Relaxed point defects in Ga2S3 (Cc)

Each is one defect in a periodic cell, named by the atoms that it adds and removes. Nearby atoms may have rearranged, and its site needn't be the most stable one. Unless it was free, the lattice is the bulk crystal's, which may come from another functional.

One interstitial Mn atom (Ga32MnS48, net moment 3.5 μB), relaxed in r2SCAN with the lattice free:
81
Lattice="-0.014 12.9815 0.0128 11.286 -6.5029 0.0263 7.3588 -13.0015 -12.1392" pbc="T T T"
Mn 16.577 -9.306 -12.073
S 12.956 -13.583 -11.489
S 7.318 -10.302 -11.493
S 12.923 -7.065 -11.474
S 7.3 -3.846 -11.483
S 16.694 -13.627 -11.408
S 11.03 -10.356 -11.431
S 16.681 -7.085 -11.404
S 11.029 -3.848 -11.427
S 14.699 -10.417 -11.264
S 9.206 -7.109 -11.337
S 14.788 -3.843 -11.321
S 9.159 -0.615 -11.299
Ga 13.002 -13.654 -9.164
Ga 7.368 -10.376 -9.18
Ga 12.986 -7.143 -9.154
Ga 11.172 -10.201 -9.108
Ga 5.532 -6.963 -9.114
Ga 7.343 -3.898 -9.128
Ga 11.168 -3.711 -9.11
Ga 5.546 -0.454 -9.061
S 11.133 -12.44 -8.452
S 5.482 -9.2 -8.461
S 5.463 -2.705 -8.458
S 14.849 -12.474 -8.386
S 9.209 -9.194 -8.404
S 14.838 -5.965 -8.387
S 11.11 -5.949 -8.445
S 9.194 -2.716 -8.396
S 12.964 -9.184 -8.315
S 7.334 -5.951 -8.334
S 12.941 -2.696 -8.28
S 7.348 0.57 -8.311
Ga 9.341 -9.343 -6.091
Ga 3.693 -6.088 -6.087
Ga 14.96 -6.091 -6.066
Ga 11.153 -5.885 -6.13
Ga 9.328 -2.849 -6.075
Ga 5.495 -2.642 -6.126
Ga 11.155 0.596 -6.122
Ga 5.498 3.853 -6.134
S 9.281 -7.103 -5.425
S 12.991 -7.081 -5.363
S 3.627 -3.847 -5.432
S 7.344 -3.826 -5.37
S 9.277 -0.609 -5.421
S 3.625 2.65 -5.429
S 7.343 2.648 -5.377
S 5.464 -0.603 -5.287
S 12.991 -0.595 -5.345
S 5.466 5.88 -5.268
S 11.095 -3.871 -5.238
S 11.1 2.623 -5.249
Ga 9.311 -7.087 -3.108
Ga 3.67 -3.902 -3.111
Ga 7.477 -3.7 -3.051
Ga 9.338 -0.687 -3.11
Ga 3.654 2.591 -3.113
Ga 7.432 2.73 -3.071
Ga 13.138 -6.955 -3.047
Ga 13.128 -0.464 -3.024
S 7.418 -5.949 -2.393
S 1.801 -2.685 -2.399
S 7.447 0.515 -2.383
S 1.8 3.8 -2.386
S 11.168 -5.981 -2.304
S 5.509 -2.715 -2.333
S 11.152 0.505 -2.305
S 5.516 3.776 -2.337
S 9.291 3.767 -2.326
S 9.26 -2.702 -2.22
S 3.623 0.567 -2.239
S 3.622 7.053 -2.233
Ga 7.509 0.534 -0.07
Ga 1.847 3.869 -0.062
Ga 7.444 7.135 -0.052
Ga 1.854 10.386 -0.071
Ga 5.65 -2.83 -0.008
Ga 0.057 0.449 -0.001
Ga 5.583 3.714 -0.009
Ga 0.035 6.863 -0.002
